Relaxed structures: amorphous Zn69Ge20Al11 oxide

A learned potential made each cell by melting and quenching, and DFT then relaxed it at 0 K.

A cell of the glass, with its volume free (Al4Ge9O54Zn30), relaxed in r2SCAN+rVV10:
97
Lattice="10.4924 0 0 0 10.4924 0 0 0 10.4924" pbc="T T T"
Zn 5.71 9.032 0.037
Al 4.606 1.192 0.278
O 2.534 8.292 0.321
O 1.312 2.976 0.385
Al 3.042 3.603 0.42
Zn 5.225 5.698 0.515
Zn 1.876 6.382 0.511
Zn 7.899 7.513 0.62
O 3.359 5.245 0.817
Zn 1.933 1.189 0.967
O 8.309 3.242 0.952
O 5.918 7.396 1.127
O 3.685 2.245 1.344
Zn 0.387 8.783 1.307
O 4.831 10.223 1.283
O 8.722 6.029 1.481
Zn 10.242 2.974 1.555
Zn 8.594 0.535 1.752
O 5.703 4.199 1.76
Zn 3.181 9.264 1.834
O 8.856 9.085 2.003
O 0.77 7.042 2.087
O 1.429 10.252 2.077
Ge 7.056 3.238 2.232
O 6.916 1.458 2.322
O 10.285 4.367 2.83
O 9.855 1.54 2.89
Ge 9.875 6.12 2.854
Zn 5.473 7.548 3.019
Zn 5.547 0.367 3.131
Zn 4.483 4.331 3.343
O 3.431 8.066 3.429
O 2.709 4.786 3.644
Ge 8.231 8.765 3.661
O 6.5 9.142 3.67
O 7.587 3.792 3.829
Zn 2.061 6.574 3.832
O 8.337 7.007 3.794
Zn 0.681 0.392 3.876
O 3.845 0.161 4.021
Zn 1.177 3.847 4.094
O 5.461 5.989 4.165
Zn 9.138 2.625 4.334
O 4.958 2.674 4.307
O 0.196 6.371 4.454
Zn 7.27 5.608 4.7
O 1.596 1.999 4.761
Ge 3.174 9.232 4.785
O 9.167 9.731 4.769
Zn 3.477 1.8 5.077
O 1.484 9.531 5.138
Zn 6.402 2.772 5.432
O 10.12 3.708 5.614
Zn 4.582 6.531 5.773
O 2.582 6.807 5.803
O 8.054 1.926 5.905
Zn 9.949 5.704 6.071
O 4.22 8.751 6.086
Zn 8.249 0.049 6.281
O 8.028 5.247 6.442
Zn 1.037 2.716 6.484
Zn 0.537 8.854 6.736
O 6.185 7.329 6.862
O 3.986 5.068 7.036
O 3.699 1.172 7.051
Zn 8.593 3.444 7.056
O 6.458 10.303 7.094
Ge 2.304 5.896 7.268
Ge 5.509 8.865 7.277
O 5.979 3.143 7.377
O 0.21 7.018 7.37
O 1.342 4.46 7.452
O 9.435 9.817 7.644
Zn 5.499 1.317 7.89
Zn 7.187 6.131 7.974
O 1.052 1.77 8.138
O 1.976 9.522 8.053
Ge 2.45 0.742 8.218
Ge 4.854 4.177 8.285
O 2.642 6.795 8.714
O 4.658 8.88 8.844
O 9.052 3.406 8.905
Al 10.184 6.878 9.05
Zn 0.582 3.619 9.1
Al 2.925 8.46 9.125
O 5.884 5.249 9.216
O 3.726 3.308 9.293
O 8.484 6.486 9.287
Ge 9.043 9.697 9.345
O 3.134 0.609 9.85
O 6.024 1.455 9.774
Zn 7.847 2.134 9.795
O 7.494 8.983 9.783
O 10.242 8.478 9.924
O 0.401 5.537 9.952
O 9.148 0.674 10.321
Zn 8.907 4.879 10.38

A cell of the glass, with its volume free (Al6Ge8O55Zn30), relaxed in r2SCAN+rVV10:
99
Lattice="10.6228 0 0 0 10.6228 0 0 0 10.6228" pbc="T T T"
O 6.181 1.947 0.066
Zn 0.106 4.261 0.073
Zn 2.897 3.002 0.271
Zn 7.539 7.954 0.323
O 1.058 2.682 0.395
O 1.302 10.351 0.401
Zn 10.018 0.117 0.519
O 3.869 6.957 0.668
O 0.994 7.618 0.777
O 8.331 9.692 0.792
Zn 7.942 2.361 0.997
O 3.795 10.292 0.967
Zn 5.52 3.78 1.143
Zn 4.863 8.629 1.202
Zn 5.017 1.056 1.432
O 6.907 6.463 1.359
Al 2.362 7.037 1.703
O 10.119 4.99 1.795
O 9.338 1.416 1.873
O 4.035 2.696 1.929
Zn 8.314 5.314 1.931
Al 2.287 10.034 1.879
O 7.144 3.744 2.114
Zn 0.562 2.012 2.235
O 2.233 5.435 2.411
O 2.75 8.505 2.624
Zn 8.14 10.54 2.611
O 6.362 0.722 2.861
O 1.66 0.562 2.995
Al 6.4 6.767 3.005
O 5.726 8.36 2.959
Zn 3.074 3.673 3.196
Ge 0.566 5.164 3.208
O 1.115 3.402 3.447
O 0.525 6.989 3.487
O 5.293 5.475 3.554
O 9.544 9.614 3.596
Zn 9.346 7.613 3.822
Zn 6.489 3.762 3.909
O 7.91 6.358 3.874
Zn 4.191 8.746 4.056
Ge 5.655 0.929 4.488
O 4.224 10.546 4.723
Zn 2.276 0.475 4.816
O 5.162 2.59 4.764
O 10.374 4.952 4.871
O 3.108 4.447 5.02
Ge 4.314 5.712 5.046
O 3.547 7.267 5.084
Zn 1.537 7.355 5.071
Ge 10.196 9.711 5.25
O 7.731 3.582 5.408
O 7.045 0.571 5.527
Zn 0.975 3.645 5.52
Zn 8.63 5.347 5.619
O 1.332 9.422 5.558
O 9.466 8.197 5.78
O 1.89 1.95 5.915
Zn 8.576 1.945 5.924
O 9.794 0.474 6.229
O 5.516 5.395 6.262
Zn 3.414 3.024 6.457
Zn 6.205 3.562 6.691
O 1.377 6.871 6.902
Zn 6.876 9.941 6.924
O 5.556 8.528 7.25
O 8.141 6.096 7.38
Zn 6.193 6.767 7.413
O 9.772 2.836 7.462
O 1.786 4.001 7.461
Zn 9.109 7.766 7.632
Zn 1.847 8.607 7.592
Zn 1.058 2.235 7.744
O 4.732 2.904 7.713
Al 1.842 5.631 8.026
O 7.093 2.61 8.241
O 8.256 9.454 8.189
Zn 9.96 10.425 8.206
O 5.772 0.242 8.532
O 1.161 0.503 8.482
O 3.365 6.301 8.585
O 0.15 8.479 8.735
Al 4.988 9.282 8.726
Ge 8.721 2.614 8.823
O 3.202 9.407 8.817
Al 5.393 1.915 8.997
Zn 7.925 5.463 9.269
O 6.068 6.088 9.288
O 0.693 5.662 9.421
O 9.037 1.054 9.601
Ge 2.442 0.177 9.692
O 3.55 1.549 9.658
Zn 7.355 10.372 9.782
Ge 4.421 5.957 9.907
Ge 0.088 7.241 10.007
O 8.778 3.859 10.104
O 8.986 6.91 10.133
O 5.893 8.813 10.178
O 4.284 4.298 10.436

A cell of the glass, with its volume free (Al4Ge9O54Zn30), relaxed in r2SCAN+rVV10:
97
Lattice="10.6767 0 0 0 10.6767 0 0 0 10.6767" pbc="T T T"
O 1.321 0.313 0.114
Ge 10.298 0.699 0.09
O 8.314 4.109 0.339
O 6.185 10.202 0.554
O 10.507 7.332 0.82
O 3.226 8.749 0.839
O 4.954 5.92 0.866
O 3.317 3.446 1.167
O 0.528 4.313 1.168
O 6.091 3.283 1.294
Zn 6.834 7.076 1.287
Ge 4.707 9.559 1.389
Zn 8.043 10.444 1.511
O 9.52 1.117 1.605
Zn 3.097 6.929 1.553
Ge 4.719 4.321 1.69
Zn 2.046 10.268 1.742
Ge 7.622 3.958 1.934
O 3.865 0.17 2.229
Zn 0.252 5.941 2.224
O 8.105 8.557 2.295
O 5.528 8.399 2.423
Zn 1.923 3.819 2.488
O 7.358 5.583 2.543
Zn 9.997 8.361 2.624
O 2.202 5.842 2.832
O 0.831 9.457 2.852
O 7.207 0.099 3.291
Zn 10.011 1.888 3.265
O 8.144 2.88 3.26
O 4.687 4.744 3.371
O 1.106 2.517 3.535
Al 6.828 9.041 3.573
O 10.284 6.837 3.811
Zn 4.332 0.502 4.027
Al 7.076 1.652 4.081
O 5.388 2.048 4.105
Zn 6.164 5.796 4.161
Zn 1.069 10.231 4.515
Zn 2.717 5.848 4.686
O 6.756 7.603 4.681
O 10.129 0.693 4.818
Zn 4.535 3.473 4.947
O 5.496 9.72 4.971
O 2.713 0.347 5.117
Zn 1.25 3.02 5.285
O 4.371 6.705 5.279
Al 10.644 7.177 5.485
O 2.896 4.058 5.673
O 7.513 1.611 5.804
O 6.092 4.565 5.774
Ge 5.171 8.149 5.791
O 0.044 8.975 5.82
O 1.478 6.511 6.056
O 8.025 9.55 6.12
Ge 9.577 10.354 6.146
Zn 7.955 7.579 6.258
Zn 7.313 3.36 6.497
O 9.393 6.462 6.513
Zn 6.48 0.128 6.589
Ge 3.328 10.654 6.716
O 3.757 8.917 6.799
O 0.354 3.446 6.853
O 4.695 1.033 7.1
Zn 5.064 5.491 7.081
O 6.179 7.487 7.219
Zn 2.354 7.581 7.413
Zn 1.961 4.647 7.482
Zn 9.754 4.862 7.512
O 9.835 0.583 7.613
O 2.132 0.424 7.915
Zn 0.73 1.906 8.039
O 3.411 5.975 7.993
O 8.243 3.699 8.108
Zn 8.576 1.742 8.478
O 6.442 9.85 8.467
Zn 3.591 1.859 8.713
O 2.308 3.164 8.825
Al 6.302 8.125 8.905
O 1.466 8.356 8.875
O 5.428 4.884 9.042
O 0.279 5.225 9.023
O 6.796 1.778 9.351
O 4.76 7.767 9.586
Zn 2.407 9.806 9.596
Ge 5.877 0.334 9.662
O 10.185 2.114 9.692
Zn 6.895 3.832 9.666
Ge 4.234 6.096 9.68
O 4.135 0.398 9.839
Zn 0.886 6.87 9.888
O 7.442 7.51 10.092
Zn 10.064 4.054 10.303
O 9.098 10.134 10.365
Zn 2.01 4.104 10.458
O 2.635 5.995 10.508
Zn 9.14 8.215 10.537

A cell of the glass, with its volume free (Al6Ge9O58Zn31), relaxed in r2SCAN+rVV10:
104
Lattice="10.736 0 0 0 10.736 0 0 0 10.736" pbc="T T T"
Zn 10.727 1.788 0.242
Zn 3.946 6.114 0.251
O 9.835 3.534 0.526
Zn 0.879 4.516 0.492
O 9.075 0.624 0.609
O 9.521 7.931 0.587
Zn 5.808 9.08 0.71
Zn 3.272 1.879 0.795
Zn 6.862 5.766 0.839
O 3.76 8.082 0.793
Ge 0.492 8.156 0.986
O 1.542 2.671 1.199
O 6.927 7.63 1.236
O 6.303 0.331 1.279
O 3.327 0.137 1.543
O 0.989 6.571 1.746
O 4.824 2.951 1.785
O 0.328 9.684 1.809
Al 8.451 7.827 2.038
Zn 8.922 3.712 2.272
Zn 9.333 0.181 2.422
Zn 6.372 2.084 2.445
O 7.234 4.744 2.42
O 3.961 6.018 2.385
Ge 3.701 7.754 2.527
Zn 1.903 10.356 2.659
Zn 4.848 10.669 2.681
O 8.188 1.951 2.919
O 10.705 4.297 2.958
O 5.072 8.752 2.998
O 8.31 9.281 3.006
Zn 1.246 2.827 3.138
Zn 4.225 4.246 3.135
Ge 0.128 6.007 3.228
O 9.317 6.77 3.163
O 2.316 8.494 3.311
O 1.401 0.976 3.969
Al 7.061 5.21 4.133
O 2.778 3.469 4.229
O 4.87 1.036 4.291
O 9.66 0.088 4.492
O 5.513 4.403 4.71
O 1.104 6.183 4.714
O 6.928 6.859 4.704
Ge 8.285 9.705 4.707
Zn 8.47 2.315 4.788
Zn 5.57 8.212 4.807
O 8.294 4.279 4.898
O 6.574 10.032 4.91
Zn 3.185 1.711 5.079
Zn 2.174 8.152 5.216
O 10.335 2.5 5.379
Ge 0.345 0.944 5.487
O 3.94 7.722 5.639
Zn 2.216 4.488 5.71
Ge 5.791 0.732 5.846
O 0.386 8.286 5.924
O 7.328 1.564 6.194
O 8.537 8.913 6.232
Ge 5.181 3.912 6.384
Zn 9.391 4.178 6.413
Zn 7.718 7.07 6.446
O 1.944 1.026 6.453
O 4.685 2.219 6.505
Ge 0.352 6.472 6.459
O 0.615 4.643 6.687
O 9.387 6.251 6.925
O 10.593 0.077 7.063
O 3.736 4.731 7.066
Al 10.083 9.125 7.059
O 5.316 10.513 7.242
Zn 4.117 7.037 7.358
O 6.482 4.185 7.515
O 1.719 6.813 7.51
O 6.229 7.368 7.711
Zn 7.466 2.398 7.935
O 9.2 3.269 8.139
Ge 1.347 0.747 8.25
Zn 6.315 9.197 8.422
Zn 0.274 3.918 8.506
O 1.582 2.518 8.631
O 9.86 8.509 8.634
Zn 4.4 0.561 8.775
Zn 3.177 3.657 8.828
Zn 6.409 5.75 8.753
O 2.624 10.327 8.802
O 3.524 7.296 9.129
Al 1.808 6.531 9.254
Zn 9.411 6.843 9.421
O 7.568 10.265 9.433
O 0.226 5.641 9.543
O 0.236 0.493 9.611
O 4.14 2.211 9.738
O 4.892 9.616 9.813
Zn 9.497 9.966 9.836
Zn 8.573 3.865 9.895
O 7.988 5.683 9.9
Al 3.224 8.906 9.91
O 7.144 2.34 9.957
O 2.542 5.047 10.122
O 1.489 8.109 10.269
O 5.45 5.128 10.357
Zn 5.527 3.236 10.646
Al 7.425 0.727 10.702

A cell of the glass, with its volume free (Al4Ge9O55Zn31), relaxed in r2SCAN+rVV10:
99
Lattice="10.5966 0 0 0 10.5966 0 0 0 10.5966" pbc="T T T"
O 7.37 10.311 0.133
O 5.488 4.968 0.296
O 0.251 5.109 0.333
Zn 2.171 5.345 0.57
Zn 4.748 6.778 0.671
Zn 7.408 8.466 0.708
Zn 1.882 2.376 0.838
O 9.224 7.863 0.78
Zn 2.797 9.787 0.77
O 10.093 10.575 1.165
O 8.514 2.52 1.414
O 5.682 2.146 1.469
O 8.017 5.321 1.54
O 1.364 8.539 1.495
Zn 7.393 0.92 1.644
O 3.024 0.974 1.566
Zn 9.647 4.289 1.612
Ge 10.233 8.905 1.67
O 3.825 8.544 1.794
O 6.242 7.476 1.952
O 3.172 6.067 2.134
Zn 10.026 1.64 2.2
O 0.893 3.078 2.34
Zn 6.969 3.587 2.275
Ge 4.317 1.738 2.496
Ge 2.391 7.631 2.717
Zn 5.421 9.113 2.709
Al 7.154 6.228 2.795
O 7.047 10.195 3.008
O 3.613 3.181 3.196
Zn 4.291 5.024 3.421
O 6.138 4.956 3.393
O 1.018 6.638 3.443
O 9.953 8.796 3.448
Zn 1.072 4.755 3.555
O 9.7 4.442 3.683
O 4.726 0.579 3.763
Zn 1.889 2.35 3.822
O 10.293 1.018 3.987
O 7.53 2.66 4.124
O 7.949 7.047 4.118
O 2.583 8.707 4.183
Zn 9.801 6.765 4.371
Zn 6.72 0.925 4.516
Zn 7.13 8.674 4.577
Ge 9.811 10.08 4.63
O 5.166 8.781 4.728
Al 3.68 10.062 4.761
O 2.33 0.916 4.887
Ge 8.837 3.488 4.932
O 3.799 5.754 5.196
O 1.59 3.97 5.349
O 8.202 10.115 5.372
Zn 1.563 8.173 5.731
Zn 4.678 7.289 5.856
Zn 0.612 1.294 5.966
O 8.809 4.912 6.007
O 0.262 9.774 6.024
O 0.087 6.999 6.141
O 9.586 2.393 6.157
Al 3.092 4.513 6.154
O 6.333 1.25 6.441
Zn 3.318 1.466 6.539
Zn 0.173 5.046 6.534
O 3.72 10.24 6.484
O 4.229 3.178 6.556
O 6.196 7.03 7.095
Zn 7.913 0.133 7.19
Zn 7.519 5.614 7.222
O 2.946 7.782 7.27
Ge 5.762 2.628 7.35
O 1.673 1.641 7.654
O 6.973 3.802 7.721
O 2.433 5.041 7.718
Zn 10.117 8.335 7.657
O 8.246 8.844 7.924
Zn 8.882 2.992 7.97
Zn 3.829 9.396 8.135
O 10.43 4.2 8.317
Ge 6.686 8.17 8.368
O 5.701 9.626 8.41
Ge 2.323 6.652 8.479
O 8.231 1.307 8.676
Zn 1.516 3.371 8.846
O 0.589 6.926 8.771
O 10.57 9.953 8.784
O 5.14 2.038 8.927
Ge 1.271 0.486 8.985
O 8.471 5.908 8.975
Zn 6.346 0.627 9.424
Al 10.13 5.626 9.417
O 2.724 10.226 9.504
O 6.367 7.457 9.93
Zn 9.201 0.214 9.989
O 3.1 6.742 10.02
O 0.669 1.747 10.051
Zn 4.742 3.403 10.272
O 2.797 3.658 10.316
Zn 7.196 5.586 10.351

A cell of the glass, with its volume free (Al4Ge9O54Zn30), relaxed in r2SCAN+rVV10:
97
Lattice="10.6521 0 0 0 10.6521 0 0 0 10.6521" pbc="T T T"
Al 1.26 3.231 0.032
O 6.204 1.596 0.322
O 2.356 4.592 0.294
Zn 8.117 1.759 0.43
Zn 0.895 5.847 0.706
O 2.141 9.622 0.696
O 3.727 1.959 1.096
O 8.311 8.864 1.061
O 5.458 9.104 1.411
O 0.753 2.422 1.507
Zn 5.553 5.45 1.538
O 8.656 3.986 1.574
Zn 9.529 10.323 1.638
O 3.941 6.503 1.651
Ge 6.96 8.372 2.037
Zn 5.46 1.776 2.118
O 6.982 6.615 2.106
O 10.404 6.227 2.241
O 8.548 1.202 2.317
Al 1.778 9.512 2.425
Zn 2.334 1.947 2.47
O 0.07 9.264 2.65
Zn 8.605 5.629 2.71
Zn 9.919 2.547 2.755
O 5.487 3.806 2.797
Zn 4.53 10.066 3.038
O 2.703 0.112 3.134
O 1.997 7.829 3.121
Ge 3.587 6.999 3.243
Al 0.216 7.572 3.189
O 7.269 8.984 3.682
O 5.631 0.815 3.771
Zn 7.628 0.561 3.938
O 4.494 8.328 3.91
O 2.811 3.019 3.99
Ge 4.229 4.005 4.08
Zn 7.046 3.62 4.366
O 3.855 5.701 4.403
O 10.63 2.145 4.53
O 7.94 5.271 4.521
O 10.155 7.502 4.792
Zn 5.898 8.393 5.103
Zn 8.629 8.602 5.165
O 8.929 10.43 5.212
Zn 2.02 1.764 5.338
O 7.653 2.104 5.255
O 1.252 5.435 5.348
O 5.204 3.558 5.456
Ge 10.015 1.033 5.769
Zn 5.727 1.518 5.792
O 0.94 0.212 6.029
Ge 0.132 6.456 6.122
Al 7.838 5.74 6.203
O 7.278 7.46 6.199
O 3.719 1.259 6.449
O 3.2 8.637 6.527
Zn 2.341 4.66 6.643
O 6.01 9.646 6.616
Zn 1.385 9.232 6.88
O 1.851 2.879 7.048
O 9.411 5.783 6.984
Zn 4.134 10.142 7.094
O 9.619 1.599 7.412
Zn 5.24 3.861 7.413
O 6.999 4.719 7.359
O 0.662 7.491 7.425
Zn 8.006 2.686 7.607
Zn 3.829 7.298 7.633
O 6.22 1.974 7.664
O 3.727 5.428 7.691
Ge 6.835 8.586 7.816
Ge 2.981 1.939 8.07
O 8.555 8.561 8.283
O 5.758 7.338 8.543
O 4.027 3.153 8.822
Zn 9.774 7.036 8.785
O 1.138 9.848 8.789
O 3.805 0.442 8.899
Zn 10.639 0.838 8.913
Zn 5.83 0.876 9.146
Zn 6.695 5.664 9.084
O 6.404 9.683 9.303
O 1.663 1.898 9.535
O 3.284 7.893 9.547
O 8.186 3.099 9.608
Zn 3.538 5.189 9.617
O 8.44 5.982 9.904
Ge 1.708 8.626 9.894
Zn 8.328 9.584 9.92
O 10.644 4.36 10.169
Zn 4.99 8.545 10.247
O 5.417 4.908 10.344
O 0.499 7.426 10.265
O 9.452 0.419 10.404
Zn 4.94 3.036 10.55
Ge 8.931 4.397 10.501
Zn 2.896 0.629 10.63
